Relaxed point defects in ErCoGa (Pnma)

Each is one defect in a periodic cell, named by the atoms that it adds and removes. Nearby atoms may have rearranged, and its site needn't be the most stable one. Unless it was free, the lattice is the bulk crystal's, which may come from another functional.

One interstitial H atom (Co8Er8Ga8H), relaxed in PBEsol with the lattice free:
25
Lattice="0.0532 0.0001 -13.5572 0.0798 -4.3115 -20.3358 -6.7708 0.0001 -20.3089" pbc="T T T"
Er -6.525 -3.302 -46.11
Ga -5.273 -3.302 -43.418
H -5.901 -3.302 -41.37
Co -4.359 -3.302 -41.062
Er -6.53 -3.302 -39.24
Er -3.11 -3.302 -38.576
Ga -5.344 -3.302 -36.487
Ga -1.919 -3.302 -34.589
Co -4.321 -3.302 -34.268
Er -3.097 -3.302 -31.804
Co -5.663 -1.144 -30.873
Co -0.923 -3.302 -30.042
Er -3.423 -1.128 -29.157
Ga -1.966 -3.302 -27.83
Ga -4.638 -1.13 -26.321
Co -5.689 -1.148 -24.094
Co -0.958 -3.302 -23.307
Er -3.449 -1.164 -22.378
Co -2.283 -1.142 -19.894
Ga -4.665 -1.163 -19.543
Ga -1.261 -1.143 -17.649
Er -0.056 -1.118 -14.856
Co -2.31 -1.15 -13.116
Ga -1.288 -1.149 -10.87
Er -0.083 -1.174 -8.078
